Relaxed point defects in LuBi3O6 (R-3)

Each is one defect in a periodic cell, named by the atoms that it adds and removes. Nearby atoms may have rearranged, and its site needn't be the most stable one. Unless it was free, the lattice is the bulk crystal's, which may come from another functional.

One Bi vacancy (Bi17Lu6O36, net moment 1 μB), relaxed in r2SCAN:
59
Lattice="-5.1682 8.9515 0 10.3363 0 0 -15.5045 8.9515 -10.9509" pbc="T T T"
Lu -5.363 9.272 -10.831
O -16.922 13.646 -10.387
O -15.529 16.543 -10.369
O -13.89 13.955 -10.296
O -7.299 9.066 -9.951
O -14.123 10.523 -9.843
Bi -9.288 9.565 -9.557
Bi -8.584 13.771 -9.641
O -4.641 7.819 -9.379
Bi -12.989 12.303 -9.385
Lu -15.497 14.788 -9.083
O -8.916 11.837 -8.934
Bi -13.153 8.828 -8.698
Bi -11.876 15.903 -8.717
O -11.834 10.831 -8.451
O -11.546 13.562 -8.398
O -8.932 7.13 -7.96
O -14.572 12.92 -8.017
O -6.985 14.913 -7.911
Lu -10.357 12.025 -7.278
O -3.459 9.099 -6.758
O -6.349 7.519 -6.738
O -5.982 10.896 -6.285
O -9.499 10.363 -6.085
Bi -8.765 7.876 -5.967
Bi -4.445 12.335 -5.978
O -8.923 13.184 -6.044
Bi -2.323 6.095 -5.919
O -11.892 12.078 -5.6
Lu -5.223 8.916 -5.495
O -0.473 7.336 -5.322
O -0.936 4.595 -5.109
Bi -7.879 11.405 -5.136
Bi -1.648 10.035 -4.964
Bi -6.22 5.294 -4.91
O 2.052 5.933 -4.85
O -7.098 9.356 -4.316
O -3.807 10.264 -4.259
O -4.853 7.227 -4.174
Lu 0.178 6.005 -3.654
O -3.367 2.614 -3.078
O 4.259 4.722 -2.858
O -1.242 10.434 -2.912
O 0.977 4.429 -2.362
O 0.969 7.63 -2.443
O -1.559 6.185 -2.312
Bi 1.539 1.882 -2.191
Bi -4.38 6.891 -2.161
Bi 2.702 9.322 -2.245
Lu 5.168 2.926 -1.809
O -0.626 1.712 -1.544
Bi -1.656 4.121 -1.514
O 4.147 7.749 -1.396
O -3.631 8.779 -1.4
Bi 2.578 5.35 -1.311
Bi -0.752 8.258 -1.317
O 6.6 4.254 -0.771
O 5.725 1.144 -0.615
O 3.454 3.476 -0.417
